Relaxed crystal structures

Si4BAsO12 (P1), relaxed in r2SCAN:
{"group": "P1", "cell": {"a": 4.868, "b": 4.779, "c": 10.621, "alpha": 90.19, "beta": 90.22, "gamma": 121.08}, "sites": [["B", "1a", 0.463, 0, 0], ["As", "1a", 0.5307, 0.5524, 0.1581], ["Si", "1a", -0.0093, 0.469, 0.3401], ["Si", "1a", 0.465, 0.0126, 0.5123], ["Si", "1a", 0.5313, 0.5501, 0.6843], ["Si", "1a", -0.0101, 0.4666, 0.8546], ["O", "1a", 0.3976, 0.2693, 0.0466], ["O", "1a", 0.5991, 0.9202, 0.118], ["O", "1a", 0.8744, 0.6215, 0.2287], ["O", "1a", 0.2621, 0.4047, 0.2799], ["O", "1a", 0.7072, 0.1283, 0.3924], ["O", "1a", 0.128, 0.7239, 0.4551], ["O", "1a", 0.423, 0.3038, 0.5632], ["O", "1a", 0.5958, 0.8907, 0.6252], ["O", "1a", 0.8581, 0.611, 0.7468], ["O", "1a", 0.2466, 0.4014, 0.7847], ["O", "1a", 0.6982, 0.126, 0.9059], ["O", "1a", 0.1602, 0.7268, 0.9682]]}

GeSi4O(AsO4)6 (R-3), relaxed in r2SCAN:
{"group": "R-3", "cell": {"a": 8.083, "c": 25.683}, "sites": [["Ge", "3a", 0, 0, 0], ["Si", "6c", 0, 0, 0.1783], ["Si", "6c", 0, 0, 0.4376], ["As", "18f", 0.2863, 0.2637, 0.0947], ["O", "3b", 0, 0, 0.5], ["O", "18f", 0.1091, 0.21, 0.1379], ["O", "18f", 0.2228, 0.14, 0.0394], ["O", "18f", 0.3698, 0.5005, 0.0807], ["O", "18f", 0.4633, 0.2345, 0.1161]]}

SnSi4O(AsO4)6 (R-3), relaxed in r2SCAN:
{"group": "R-3", "cell": {"a": 8.121, "c": 26.611}, "sites": [["Sn", "3a", 0, 0, 0], ["Si", "6c", 0, 0, 0.1756], ["Si", "6c", 0, 0, 0.44], ["As", "18f", 0.2938, 0.2694, 0.097], ["O", "3b", 0, 0, 0.5], ["O", "18f", 0.1098, 0.2091, 0.1366], ["O", "18f", 0.2379, 0.1592, 0.0418], ["O", "18f", 0.3791, 0.5067, 0.0848], ["O", "18f", 0.4641, 0.2355, 0.1199]]}

SiAs2O7 (P63/m), relaxed in r2SCAN:
{"group": "P6_3/m", "cell": {"a": 4.844, "c": 12.623}, "sites": [["Si", "2b", 0, 0, 0], ["As", "4f", "1/3", "2/3", 0.115], ["O", "2c", "1/3", "2/3", 0.25], ["O", "12i", 0.028, 0.3096, 0.0827]]}

SnSi4O(AsO4)6 (R3), relaxed in r2SCAN:
{"group": "R3", "cell": {"a": 8.249, "c": 25.611}, "sites": [["Si", "3a", 0, 0, 0], ["Sn", "3a", 0, 0, 0.1793], ["Si", "3a", 0, 0, 0.8161], ["Si", "3a", 0, 0, 0.4321], ["Si", "3a", 0, 0, 0.5574], ["As", "9b", 0.2924, 0.2784, 0.0901], ["As", "9b", 0.7335, 0.7402, 0.9051], ["O", "3a", 0, 0, 0.4948], ["O", "9b", 0.127, 0.238, 0.1348], ["O", "9b", 0.8925, 0.7945, 0.857], ["O", "9b", 0.2042, 0.1482, 0.0372], ["O", "9b", 0.8047, 0.8476, 0.962], ["O", "9b", 0.3816, 0.5116, 0.075], ["O", "9b", 0.6473, 0.5052, 0.9149], ["O", "9b", 0.4656, 0.244, 0.1097], ["O", "9b", 0.2253, 0.1103, 0.225]]}

SnSi4O(AsO4)6 (R-3c), relaxed in r2SCAN:
{"group": "R-3c", "cell": {"a": 8.083, "c": 53.539}, "sites": [["Sn", "6a", 0, 0, 0.25], ["Si", "12c", 0, 0, 0.1623], ["Si", "12c", 0, 0, 0.03], ["As", "36f", 0.2921, 0.265, 0.2015], ["O", "6b", 0, 0, 0], ["O", "36f", 0.1092, 0.2095, 0.1817], ["O", "36f", 0.2377, 0.1429, 0.2281], ["O", "36f", 0.3735, 0.5024, 0.208], ["O", "36f", 0.4639, 0.2343, 0.1897]]}
